Relaxed structures from a DFT study of interstitial Na at the antiphase boundary on (110) in GaSb (F-43m)

They can include metastable forms, forms that only their symmetry keeps from distorting, and reference structures, such as a clean host or a free molecule. Many lattices were held, and may come from another functional. Learned potentials proposed many of the starting structures, and made any amorphous part.

A periodic cell with the fault and a point defect at one site (64 Ga, 1 Na and 64 Sb atoms, charge +1), relaxed in r2SCAN:
129
Lattice="8.673 -6.1327 0 8.673 6.1327 0 0 0 34.7238" pbc="T T T"
Ga 6.503 -3.071 1.074
Ga 10.953 -3.116 1.074
Sb 4.215 -1.58 1.067
Sb 8.791 -1.579 1.067
Sb 13.019 -1.47 1.069
Na 6.5 0.042 1.057
Ga 10.726 3.015 1.074
Ga 6.504 3.137 1.07
Sb 8.661 4.662 1.069
Ga 8.667 -6.096 3.258
Sb 6.504 -4.559 3.264
Sb 10.842 -4.569 3.278
Ga 4.319 0.019 3.284
Ga 8.688 0.019 3.283
Ga 13.015 0.037 3.258
Sb 10.839 1.563 3.278
Sb 6.504 1.657 3.369
Ga 6.503 -3.008 5.427
Ga 10.841 -2.997 5.429
Ga 10.84 3.135 5.429
Sb 4.34 -1.479 5.456
Sb 8.667 -1.479 5.456
Sb 12.989 -1.444 5.451
Ga 6.504 3.213 5.533
Sb 8.692 4.688 5.452
Sb 2.17 1.507 7.532
Sb 10.838 1.507 7.532
Sb 15.178 1.498 7.53
Sb 6.504 1.496 7.553
Ga 4.329 -0.051 7.719
Ga 8.679 -0.052 7.719
Ga 13.003 -0.04 7.726
Ga 8.679 6.091 7.726
Ga 4.336 -1.477 9.686
Ga 8.672 -1.477 9.687
Ga 13.008 -1.474 9.687
Ga 8.673 4.658 9.688
Sb 6.504 -3.026 9.861
Sb 10.842 -3.023 9.865
Sb 6.504 3.111 9.876
Sb 10.839 3.11 9.865
Sb 4.336 -0.059 11.94
Sb 8.672 -0.059 11.94
Sb 13.009 -0.058 11.941
Sb 8.672 6.075 11.941
Ga 2.168 1.464 11.968
Ga 6.504 1.463 11.975
Ga 10.84 1.464 11.968
Ga 15.177 1.466 11.967
Sb 6.504 -3.105 14.109
Sb 10.841 -3.106 14.109
Ga 4.336 -1.577 14.115
Ga 8.673 -1.577 14.115
Ga 13.009 -1.576 14.115
Sb 6.504 3.028 14.113
Sb 10.84 3.027 14.109
Ga 8.673 4.556 14.115
Sb 4.336 -0.042 16.275
Sb 8.673 -0.041 16.275
Sb 13.009 -0.041 16.275
Ga 2.168 1.487 16.273
Ga 6.504 1.487 16.274
Ga 10.84 1.487 16.273
Ga 15.177 1.487 16.273
Sb 8.673 6.092 16.275
Sb 6.504 -3.107 18.432
Sb 10.841 -3.107 18.432
Ga 4.336 -1.579 18.437
Ga 8.673 -1.579 18.436
Ga 13.009 -1.578 18.437
Sb 6.504 3.026 18.432
Sb 10.841 3.026 18.432
Ga 8.673 4.554 18.436
Sb 4.336 -0.038 20.598
Sb 8.673 -0.038 20.597
Sb 13.009 -0.037 20.598
Ga 2.168 1.492 20.594
Ga 6.504 1.491 20.591
Ga 10.84 1.492 20.594
Ga 15.177 1.492 20.594
Sb 8.673 6.096 20.597
Ga 4.336 -1.598 22.742
Ga 8.673 -1.599 22.74
Ga 13.009 -1.598 22.741
Ga 8.673 4.534 22.74
Sb 6.504 -3.121 22.767
Sb 10.841 -3.122 22.767
Sb 6.504 3.012 22.761
Sb 10.841 3.011 22.767
Sb 8.672 -6.085 24.84
Sb 4.336 0.046 24.842
Sb 8.673 0.045 24.841
Sb 13.01 0.048 24.841
Ga 6.504 -4.537 25.022
Ga 10.841 -4.539 25.021
Ga 6.505 1.594 25.012
Ga 10.84 1.594 25.021
Ga 6.504 -3.11 26.988
Ga 10.843 -3.107 26.983
Ga 6.504 3.029 26.969
Ga 10.839 3.026 26.983
Sb 4.336 -1.561 27.173
Sb 8.673 -1.561 27.173
Sb 13.009 -1.557 27.173
Sb 8.673 4.576 27.172
Sb 10.846 -4.522 29.248
Sb 6.505 1.594 29.222
Sb 10.836 1.61 29.248
Ga 8.68 -6.044 29.262
Sb 6.505 -4.53 29.251
Ga 4.331 0.076 29.271
Ga 8.678 0.074 29.27
Ga 13.003 0.089 29.263
Ga 6.504 3.194 31.313
Ga 6.504 -3.033 31.428
Ga 10.842 -3.023 31.425
Sb 4.34 -1.498 31.418
Sb 8.668 -1.498 31.418
Sb 12.989 -1.462 31.422
Ga 10.84 3.11 31.424
Sb 8.693 4.671 31.422
Sb 6.504 1.665 33.49
Ga 8.667 -6.093 33.606
Sb 6.504 -4.557 33.607
Sb 10.841 -4.566 33.593
Ga 4.318 0.025 33.576
Ga 8.69 0.025 33.576
Ga 13.015 0.04 33.606
Sb 10.84 1.566 33.592

A periodic cell with the fault and a point defect at one site (64 Ga, 1 Na and 64 Sb atoms, charge +1), relaxed in r2SCAN:
129
Lattice="8.673 -6.1327 0 8.673 6.1327 0 0 0 34.7238" pbc="T T T"
Ga 6.507 -3.009 1.037
Ga 10.842 -3.011 1.028
Sb 4.336 -1.482 1.042
Sb 8.674 -1.48 1.04
Sb 13.009 -1.48 1.039
Ga 6.503 3.124 1.037
Ga 10.842 3.12 1.041
Sb 8.674 4.65 1.043
Ga 8.667 -6.086 3.205
Sb 10.841 -4.561 3.189
Sb 6.507 -4.548 3.206
Ga 4.342 0.046 3.204
Ga 8.669 0.057 3.196
Ga 13.014 0.056 3.196
Sb 6.503 1.585 3.206
Sb 10.842 1.579 3.209
Ga 10.842 -2.928 5.265
Ga 6.507 -3.001 5.355
Sb 4.336 -1.477 5.382
Sb 13.027 -1.45 5.381
Sb 8.656 -1.45 5.381
Ga 6.503 3.131 5.355
Ga 10.841 3.131 5.354
Sb 8.674 4.656 5.383
Sb 10.842 -4.564 7.381
Sb 6.508 1.489 7.466
Sb 10.841 1.488 7.46
Sb 15.175 1.49 7.466
Ga 4.353 -0.072 7.637
Ga 8.657 6.061 7.638
Ga 8.677 -0.062 7.655
Ga 13.006 -0.062 7.655
Ga 4.45 -1.566 9.639
Ga 8.682 -1.454 9.645
Ga 13.001 -1.454 9.646
Ga 8.559 4.566 9.64
Sb 6.578 -3.09 9.835
Sb 10.842 -3.01 9.834
Na 2.166 -0.03 9.784
Sb 6.432 3.042 9.834
Sb 10.841 3.032 9.83
Sb 8.675 -0.08 11.931
Sb 13.006 -0.079 11.931
Sb 4.36 -0.083 11.958
Ga 10.84 1.444 11.975
Ga 6.52 1.454 11.981
Ga 15.162 1.455 11.981
Sb 8.649 6.05 11.959
Ga 2.168 1.534 12.088
Sb 6.503 -3.119 14.122
Ga 4.332 -1.594 14.141
Ga 8.648 -1.562 14.129
Ga 13.032 -1.562 14.129
Sb 6.505 3.013 14.122
Sb 10.841 3.009 14.114
Ga 8.676 4.538 14.142
Sb 10.84 -3.062 14.193
Sb 4.338 -0.052 16.293
Sb 8.668 -0.044 16.295
Sb 13.013 -0.043 16.295
Ga 2.167 1.469 16.32
Ga 6.501 1.484 16.298
Ga 10.84 1.481 16.29
Ga 15.18 1.484 16.298
Sb 8.67 6.08 16.294
Sb 10.84 3.016 18.449
Sb 6.505 -3.114 18.454
Sb 10.84 -3.113 18.463
Ga 4.335 -1.587 18.461
Ga 8.671 -1.584 18.461
Ga 13.009 -1.584 18.46
Sb 6.502 3.019 18.454
Ga 8.673 4.545 18.462
Sb 4.335 -0.047 20.618
Sb 8.672 -0.045 20.618
Sb 13.008 -0.045 20.618
Ga 2.167 1.482 20.627
Ga 6.503 1.483 20.62
Ga 10.84 1.484 20.619
Ga 15.177 1.483 20.62
Sb 8.672 6.086 20.619
Sb 6.504 -3.131 22.788
Sb 10.841 -3.129 22.792
Ga 4.336 -1.607 22.768
Ga 8.672 -1.607 22.767
Ga 13.009 -1.606 22.768
Sb 6.504 3.002 22.788
Sb 10.84 3.003 22.788
Ga 8.672 4.525 22.768
Sb 8.672 -6.095 24.864
Sb 4.336 0.038 24.864
Sb 8.672 0.039 24.863
Sb 13.009 0.038 24.863
Ga 6.504 -4.546 25.049
Ga 6.503 1.586 25.049
Ga 10.841 1.586 25.048
Ga 10.841 -4.547 25.05
Ga 6.504 -3.113 27.011
Ga 10.841 -3.113 27.011
Ga 6.503 3.019 27.011
Ga 10.841 3.019 27.01
Sb 4.336 -1.565 27.196
Sb 8.672 -1.565 27.194
Sb 13.008 -1.565 27.195
Sb 8.672 4.567 27.195
Ga 8.672 -6.054 29.293
Sb 6.505 -4.53 29.27
Sb 10.84 -4.53 29.269
Ga 4.336 0.08 29.293
Ga 8.672 0.08 29.292
Ga 13.009 0.081 29.292
Sb 6.504 1.603 29.27
Sb 10.84 1.603 29.27
Ga 6.505 -3.012 31.439
Ga 10.841 -3.011 31.436
Sb 4.337 -1.482 31.44
Sb 8.672 -1.482 31.439
Sb 13.009 -1.482 31.439
Ga 6.504 3.121 31.439
Ga 10.841 3.122 31.439
Sb 8.672 4.65 31.441
Ga 8.672 -6.077 33.6
Sb 6.505 -4.547 33.605
Sb 10.841 -4.549 33.599
Ga 4.337 0.056 33.599
Ga 8.674 0.057 33.598
Ga 13.009 0.058 33.597
Sb 6.505 1.585 33.605
Sb 10.841 1.587 33.605

A periodic cell with the fault and a point defect at one site (64 Ga, 1 Na and 64 Sb atoms, charge +1), relaxed in r2SCAN:
129
Lattice="8.673 -6.1327 0 8.673 6.1327 0 0 0 34.7238" pbc="T T T"
Ga 6.503 -3.014 1.061
Ga 10.84 -3.014 1.061
Sb 4.335 -1.485 1.058
Sb 8.672 -1.485 1.056
Sb 13.008 -1.485 1.058
Ga 6.503 3.12 1.061
Ga 10.84 3.12 1.061
Sb 8.672 4.648 1.058
Ga 8.672 -6.083 3.219
Sb 6.503 -4.555 3.223
Sb 10.841 -4.555 3.223
Ga 4.336 0.049 3.219
Ga 13.008 0.049 3.219
Ga 8.672 0.05 3.215
Sb 6.504 1.579 3.223
Sb 10.84 1.579 3.223
Ga 6.504 -2.995 5.366
Ga 10.841 -2.994 5.366
Sb 4.336 -1.471 5.393
Sb 8.672 -1.471 5.386
Sb 13.009 -1.471 5.393
Ga 6.505 3.14 5.366
Ga 10.84 3.14 5.366
Sb 8.673 4.663 5.393
Sb 2.169 1.492 7.469
Sb 6.505 1.496 7.469
Sb 10.841 1.496 7.469
Sb 15.177 1.492 7.469
Ga 4.339 -0.054 7.646
Ga 8.673 -0.053 7.636
Ga 13.007 -0.054 7.646
Ga 8.673 6.078 7.649
Ga 4.34 -1.48 9.612
Ga 8.673 -1.5 9.587
Ga 13.007 -1.48 9.612
Ga 8.674 4.649 9.614
Sb 6.503 -3.039 9.803
Sb 10.844 -3.038 9.803
Sb 6.501 3.104 9.8
Sb 10.846 3.104 9.8
Sb 8.674 -0.018 11.815
Sb 4.338 -0.071 11.884
Sb 13.009 -0.071 11.884
Ga 2.164 1.445 11.892
Ga 15.183 1.445 11.892
Ga 6.486 1.48 11.905
Ga 10.862 1.48 11.905
Sb 8.674 6.054 11.887
Sb 6.486 -3.126 14.047
Sb 10.862 -3.125 14.047
Ga 8.674 -1.494 13.964
Ga 4.327 -1.579 14.055
Ga 13.021 -1.579 14.055
Sb 6.508 3.017 14.073
Sb 10.84 3.017 14.073
Ga 8.674 4.551 14.063
Na 8.673 -3.106 16.256
Sb 4.407 -0.104 16.263
Sb 12.94 -0.104 16.263
Sb 8.674 -0.011 16.263
Ga 2.28 1.408 16.259
Ga 15.068 1.409 16.259
Ga 6.506 1.519 16.26
Ga 10.841 1.519 16.26
Sb 8.674 6.043 16.263
Sb 6.508 3.017 18.445
Sb 10.839 3.017 18.445
Sb 6.486 -3.127 18.47
Sb 10.862 -3.127 18.469
Ga 4.328 -1.581 18.47
Ga 13.019 -1.581 18.47
Ga 8.674 4.55 18.464
Ga 8.674 -1.498 18.557
Sb 4.337 -0.048 20.629
Sb 13.008 -0.048 20.629
Ga 2.164 1.474 20.645
Ga 6.485 1.508 20.632
Ga 10.861 1.508 20.632
Ga 15.182 1.474 20.645
Sb 8.673 6.077 20.628
Sb 8.672 0.002 20.695
Sb 6.501 -3.134 22.807
Sb 10.843 -3.134 22.806
Ga 4.338 -1.603 22.788
Ga 8.672 -1.618 22.81
Ga 13.007 -1.603 22.788
Sb 6.499 3.006 22.81
Sb 10.845 3.005 22.81
Ga 8.672 4.524 22.787
Sb 8.672 -6.1 24.882
Sb 4.336 0.034 24.885
Sb 8.672 0.035 24.893
Sb 13.007 0.034 24.885
Ga 6.504 -4.551 25.072
Ga 10.84 -4.551 25.072
Ga 6.502 1.584 25.073
Ga 10.842 1.584 25.073
Ga 6.503 -3.119 27.036
Ga 10.84 -3.12 27.036
Ga 6.503 3.015 27.036
Ga 10.84 3.015 27.036
Sb 4.335 -1.571 27.216
Sb 8.671 -1.572 27.22
Sb 13.008 -1.571 27.216
Sb 8.672 4.563 27.215
Ga 8.671 -6.058 29.316
Sb 6.503 -4.536 29.291
Sb 10.84 -4.536 29.291
Ga 4.335 0.075 29.317
Ga 8.671 0.074 29.319
Ga 13.007 0.075 29.317
Sb 6.503 1.597 29.291
Sb 10.839 1.597 29.291
Ga 6.502 -3.017 31.463
Ga 10.84 -3.017 31.463
Sb 4.335 -1.487 31.46
Sb 8.671 -1.488 31.461
Sb 13.007 -1.487 31.46
Ga 6.502 3.117 31.463
Ga 10.84 3.117 31.463
Sb 8.671 4.645 31.46
Ga 8.671 -6.08 33.621
Sb 6.503 -4.551 33.625
Sb 10.84 -4.551 33.625
Ga 4.335 0.054 33.621
Ga 8.671 0.053 33.62
Ga 13.008 0.054 33.621
Sb 6.503 1.582 33.625
Sb 10.839 1.582 33.625

A periodic cell with the fault and a point defect at one site (64 Ga, 1 Na and 64 Sb atoms, charge +1), relaxed in r2SCAN:
129
Lattice="8.673 -6.1327 0 8.673 6.1327 0 0 0 34.7238" pbc="T T T"
Ga 6.619 -3.118 1.07
Ga 10.842 -2.998 1.066
Sb 4.457 -1.581 1.064
Sb 8.684 -1.473 1.066
Sb 13 -1.472 1.066
Na 2.169 0.041 1.055
Ga 6.392 3.014 1.071
Ga 10.842 3.06 1.07
Sb 8.554 4.551 1.063
Ga 8.658 -6.116 3.28
Sb 6.507 -4.571 3.274
Ga 4.353 0.017 3.281
Ga 8.68 0.035 3.255
Ga 13.005 0.035 3.255
Sb 6.504 1.561 3.274
Sb 10.842 1.571 3.26
Sb 10.842 -4.477 3.366
Ga 6.505 -2.999 5.425
Sb 8.653 -1.447 5.448
Sb 13.03 -1.447 5.448
Ga 6.505 3.133 5.425
Ga 10.842 3.122 5.423
Ga 10.841 -2.921 5.53
Sb 4.332 -1.481 5.453
Sb 8.678 4.651 5.452
Sb 2.168 1.494 7.549
Sb 6.502 1.506 7.528
Sb 10.841 1.496 7.527
Sb 15.181 1.505 7.528
Ga 4.343 -0.053 7.716
Ga 8.666 -0.043 7.723
Ga 13.016 -0.042 7.722
Ga 8.667 6.079 7.715
Ga 4.336 -1.479 9.683
Ga 8.672 -1.476 9.684
Ga 13.01 -1.476 9.684
Ga 8.673 4.654 9.683
Sb 6.506 -3.025 9.861
Sb 10.841 -3.023 9.872
Sb 6.503 3.108 9.862
Sb 10.841 3.105 9.857
Sb 4.336 -0.061 11.936
Sb 8.673 -0.059 11.937
Sb 13.008 -0.059 11.937
Sb 8.672 6.072 11.936
Ga 2.168 1.462 11.971
Ga 6.504 1.463 11.964
Ga 10.84 1.465 11.963
Ga 15.177 1.463 11.964
Sb 6.504 -3.107 14.106
Sb 10.84 -3.106 14.11
Ga 4.336 -1.578 14.111
Ga 8.672 -1.578 14.112
Ga 13.009 -1.577 14.112
Sb 6.503 3.026 14.106
Sb 10.84 3.026 14.106
Ga 8.672 4.554 14.111
Sb 4.336 -0.043 16.271
Sb 8.672 -0.042 16.271
Sb 13.009 -0.042 16.272
Ga 2.167 1.485 16.271
Ga 6.503 1.486 16.269
Ga 10.84 1.486 16.269
Ga 15.177 1.486 16.269
Sb 8.672 6.09 16.271
Sb 6.504 -3.109 18.429
Sb 10.84 -3.108 18.428
Ga 4.336 -1.58 18.433
Ga 8.672 -1.58 18.432
Ga 13.009 -1.58 18.433
Sb 6.503 3.024 18.429
Sb 10.84 3.024 18.429
Ga 8.672 4.552 18.432
Sb 4.336 -0.04 20.594
Sb 8.672 -0.039 20.594
Sb 13.009 -0.039 20.594
Ga 2.167 1.489 20.587
Ga 6.504 1.49 20.591
Ga 10.84 1.49 20.591
Ga 15.177 1.49 20.591
Sb 8.672 6.093 20.594
Ga 4.336 -1.601 22.737
Ga 8.672 -1.601 22.736
Ga 13.009 -1.601 22.737
Ga 8.672 4.531 22.737
Sb 6.504 -3.125 22.764
Sb 10.841 -3.124 22.757
Sb 6.503 3.008 22.764
Sb 10.841 3.008 22.764
Sb 8.672 -6.091 24.838
Sb 4.336 0.042 24.839
Sb 8.673 0.043 24.837
Sb 13.009 0.044 24.838
Ga 6.505 -4.542 25.018
Ga 10.841 -4.542 25.008
Ga 6.504 1.59 25.018
Ga 10.841 1.592 25.019
Ga 6.507 -3.11 26.98
Ga 10.842 -3.108 26.966
Ga 6.502 3.022 26.979
Ga 10.841 3.019 26.985
Sb 4.336 -1.564 27.17
Sb 8.673 -1.561 27.168
Sb 13.01 -1.56 27.169
Sb 8.673 4.568 27.169
Sb 6.51 -4.526 29.245
Sb 10.841 -4.543 29.219
Sb 6.5 1.607 29.245
Sb 10.841 1.598 29.248
Ga 8.667 -6.062 29.266
Ga 4.342 0.072 29.267
Ga 8.666 0.085 29.259
Ga 13.016 0.086 29.26
Ga 10.841 -2.942 31.309
Ga 6.506 -3.025 31.421
Sb 4.333 -1.501 31.415
Sb 8.653 -1.465 31.42
Sb 13.03 -1.466 31.419
Ga 6.504 3.107 31.421
Ga 10.842 3.097 31.424
Sb 8.677 4.631 31.415
Sb 10.841 -4.47 33.487
Ga 8.656 -6.11 33.572
Sb 6.506 -4.569 33.589
Ga 4.354 0.023 33.572
Ga 8.679 0.038 33.603
Ga 13.005 0.038 33.602
Sb 6.505 1.564 33.59
Sb 10.842 1.573 33.604

A periodic cell with the fault and a point defect at one site (64 Ga, 1 Na and 64 Sb atoms, charge +1), relaxed in r2SCAN:
129
Lattice="8.673 -6.1327 0 8.673 6.1327 0 0 0 34.7238" pbc="T T T"
Ga 6.503 -3.016 1.086
Ga 10.84 -3.015 1.087
Sb 4.335 -1.487 1.081
Sb 8.672 -1.487 1.079
Sb 13.008 -1.486 1.079
Ga 6.503 3.117 1.086
Ga 10.84 3.117 1.086
Sb 8.672 4.645 1.081
Ga 8.672 -6.084 3.244
Sb 6.504 -4.554 3.245
Sb 10.84 -4.554 3.246
Ga 4.335 0.049 3.245
Ga 8.672 0.049 3.243
Ga 13.008 0.049 3.244
Sb 6.504 1.578 3.246
Sb 10.84 1.578 3.245
Ga 6.504 -2.991 5.391
Ga 10.84 -2.991 5.39
Sb 4.335 -1.468 5.416
Sb 8.672 -1.468 5.414
Sb 13.008 -1.468 5.416
Ga 6.504 3.141 5.391
Ga 10.84 3.141 5.391
Sb 8.672 4.664 5.415
Sb 2.167 1.497 7.489
Sb 6.503 1.498 7.491
Sb 10.84 1.498 7.491
Sb 15.177 1.498 7.491
Ga 8.671 -0.05 7.672
Ga 4.335 -0.05 7.673
Ga 13.009 -0.05 7.673
Ga 8.671 6.082 7.672
Ga 4.336 -1.482 9.636
Ga 8.671 -1.48 9.636
Ga 13.009 -1.481 9.636
Ga 8.672 4.652 9.636
Sb 6.504 -3.03 9.822
Sb 10.84 -3.029 9.818
Sb 6.504 3.103 9.822
Sb 10.84 3.104 9.822
Sb 4.336 -0.064 11.897
Sb 8.673 -0.062 11.897
Sb 13.008 -0.062 11.897
Ga 2.168 1.46 11.911
Ga 6.504 1.46 11.918
Ga 10.841 1.462 11.919
Ga 15.177 1.46 11.918
Sb 8.672 6.069 11.897
Sb 6.505 -3.109 14.067
Sb 10.841 -3.107 14.058
Ga 4.335 -1.581 14.066
Ga 8.671 -1.578 14.065
Ga 13.01 -1.577 14.066
Sb 6.502 3.024 14.067
Sb 10.841 3.022 14.071
Ga 8.672 4.551 14.065
Sb 4.338 -0.048 16.236
Sb 8.668 -0.04 16.233
Sb 13.014 -0.039 16.234
Ga 2.168 1.473 16.2
Ga 6.502 1.489 16.225
Ga 10.84 1.483 16.227
Ga 15.18 1.49 16.225
Sb 8.67 6.085 16.236
Sb 10.841 -3.066 18.331
Sb 6.504 -3.113 18.399
Ga 4.33 -1.593 18.386
Ga 8.654 -1.56 18.398
Ga 13.028 -1.559 18.399
Sb 6.504 3.02 18.399
Sb 10.841 3.009 18.402
Ga 8.678 4.539 18.386
Ga 10.842 -4.561 20.469
Sb 4.356 -0.059 20.56
Sb 8.675 -0.046 20.583
Sb 13.006 -0.046 20.584
Ga 6.513 1.487 20.555
Ga 10.841 1.49 20.571
Ga 15.169 1.485 20.554
Sb 8.654 6.074 20.56
Ga 8.669 -1.575 22.749
Sb 6.575 -3.196 22.774
Sb 10.841 -3.09 22.763
Ga 4.453 -1.678 22.755
Ga 13.014 -1.575 22.751
Na 2.169 -0.041 22.782
Sb 6.437 2.938 22.775
Sb 10.842 2.966 22.779
Ga 8.559 4.455 22.756
Sb 4.381 0.013 24.914
Sb 8.679 0.03 24.874
Sb 13.005 0.03 24.874
Sb 17.304 0.014 24.913
Ga 6.483 -4.538 25.084
Ga 10.843 -4.491 25.126
Ga 6.528 1.594 25.085
Ga 10.842 1.584 25.069
Ga 10.841 2.997 27.045
Ga 6.504 -3.12 27.055
Ga 10.842 -3.082 27.096
Ga 6.505 3.012 27.055
Sb 4.331 -1.583 27.247
Sb 8.662 -1.557 27.222
Sb 13.021 -1.557 27.222
Sb 8.678 4.55 27.247
Ga 8.672 -6.06 29.344
Sb 6.506 -4.535 29.308
Sb 10.841 -4.538 29.317
Ga 4.337 0.072 29.343
Ga 8.671 0.074 29.338
Ga 13.011 0.075 29.338
Sb 6.503 1.597 29.308
Sb 10.841 1.595 29.306
Ga 6.505 -3.019 31.487
Ga 10.841 -3.016 31.491
Sb 4.335 -1.489 31.482
Sb 8.672 -1.488 31.477
Sb 13.01 -1.487 31.477
Ga 6.503 3.114 31.487
Ga 10.841 3.113 31.485
Sb 8.673 4.643 31.482
Ga 8.672 -6.082 33.648
Sb 6.504 -4.553 33.644
Sb 10.84 -4.553 33.646
Ga 4.336 0.051 33.648
Ga 8.672 0.051 33.645
Ga 13.008 0.051 33.645
Sb 6.504 1.58 33.645
Sb 10.84 1.58 33.644

A periodic cell with the fault and a point defect at one site (64 Ga, 1 Na and 64 Sb atoms, charge +1), relaxed in r2SCAN:
129
Lattice="8.673 -6.1327 0 8.673 6.1327 0 0 0 34.7238" pbc="T T T"
Sb 8.674 -1.408 0.939
Ga 6.489 -3.045 1.026
Ga 10.859 -3.045 1.025
Sb 4.339 -1.502 1.029
Sb 13.009 -1.502 1.029
Sb 8.674 4.642 1.045
Ga 6.512 3.106 1.051
Ga 10.837 3.106 1.051
Ga 4.45 -0.053 3.235
Ga 12.897 -0.053 3.235
Ga 8.674 0.069 3.238
Sb 2.289 1.487 3.242
Sb 15.059 1.487 3.242
Sb 6.516 1.594 3.238
Sb 10.832 1.595 3.238
Ga 8.674 6.128 3.236
Na 8.674 -3.021 3.253
Ga 6.485 -3.018 5.443
Ga 10.863 -3.019 5.443
Ga 6.512 3.132 5.409
Ga 10.838 3.131 5.409
Sb 8.675 4.661 5.435
Sb 4.338 -1.48 5.452
Sb 13.011 -1.48 5.452
Sb 8.674 -1.389 5.546
Sb 2.165 1.485 7.535
Sb 6.493 1.521 7.53
Sb 10.855 1.52 7.53
Sb 15.183 1.485 7.535
Ga 4.342 -0.054 7.717
Ga 13.006 -0.054 7.718
Ga 8.674 6.063 7.712
Ga 8.674 0.019 7.824
Ga 4.341 -1.474 9.688
Ga 8.674 -1.493 9.72
Ga 13.007 -1.474 9.688
Ga 8.674 4.652 9.687
Sb 6.502 -3.033 9.863
Sb 10.845 -3.033 9.863
Sb 6.5 3.112 9.869
Sb 10.847 3.112 9.869
Sb 4.338 -0.06 11.942
Sb 13.008 -0.06 11.942
Sb 8.673 6.071 11.939
Sb 8.673 -0.059 11.957
Ga 2.167 1.461 11.971
Ga 6.503 1.464 11.971
Ga 10.842 1.464 11.971
Ga 15.178 1.461 11.971
Sb 6.504 -3.109 14.111
Sb 10.841 -3.109 14.111
Ga 4.336 -1.579 14.117
Ga 8.673 -1.581 14.128
Ga 13.009 -1.579 14.117
Sb 6.504 3.026 14.112
Sb 10.84 3.026 14.112
Ga 8.672 4.555 14.117
Sb 4.336 -0.044 16.276
Sb 8.672 -0.043 16.282
Sb 13.008 -0.044 16.276
Ga 2.168 1.485 16.276
Ga 6.504 1.486 16.276
Ga 10.84 1.486 16.276
Ga 15.176 1.485 16.276
Sb 8.672 6.09 16.276
Sb 6.503 -3.11 18.434
Sb 10.84 -3.11 18.434
Ga 4.335 -1.581 18.44
Ga 8.671 -1.582 18.442
Ga 13.008 -1.581 18.44
Sb 6.503 3.024 18.434
Sb 10.84 3.024 18.434
Ga 8.671 4.552 18.438
Sb 4.335 -0.04 20.599
Sb 8.671 -0.04 20.6
Sb 13.007 -0.04 20.6
Ga 2.166 1.489 20.597
Ga 6.503 1.489 20.597
Ga 10.839 1.489 20.597
Ga 15.176 1.489 20.597
Sb 8.671 6.092 20.599
Ga 4.335 -1.601 22.744
Ga 8.671 -1.603 22.742
Ga 13.007 -1.601 22.744
Ga 8.671 4.53 22.743
Sb 6.502 -3.126 22.769
Sb 10.839 -3.126 22.769
Sb 6.502 3.008 22.769
Sb 10.839 3.008 22.768
Sb 8.671 -6.091 24.844
Sb 4.335 0.042 24.844
Sb 8.671 0.043 24.839
Sb 13.007 0.042 24.845
Ga 6.502 -4.543 25.025
Ga 10.839 -4.543 25.025
Ga 6.503 1.591 25.024
Ga 10.839 1.591 25.024
Ga 6.502 -3.113 26.988
Ga 10.84 -3.113 26.988
Ga 6.503 3.022 26.987
Ga 10.839 3.022 26.987
Sb 4.334 -1.563 27.175
Sb 8.671 -1.564 27.167
Sb 13.007 -1.563 27.175
Sb 8.671 4.571 27.176
Sb 6.503 1.604 29.25
Sb 10.84 1.604 29.25
Ga 8.671 -6.056 29.273
Sb 6.503 -4.531 29.251
Sb 10.839 -4.532 29.251
Ga 4.337 0.081 29.269
Ga 8.672 0.08 29.255
Ga 13.006 0.081 29.269
Ga 6.499 -3.021 31.423
Ga 10.846 -3.021 31.423
Sb 4.34 -1.481 31.422
Sb 8.672 -1.495 31.398
Sb 13.005 -1.481 31.422
Ga 6.499 3.124 31.414
Ga 10.846 3.124 31.414
Sb 8.672 4.645 31.424
Ga 8.673 0.122 33.483
Ga 8.673 -6.099 33.59
Sb 6.51 -4.565 33.589
Sb 10.837 -4.565 33.589
Ga 4.338 0.044 33.586
Ga 13.009 0.044 33.586
Sb 6.487 1.601 33.593
Sb 10.86 1.601 33.593
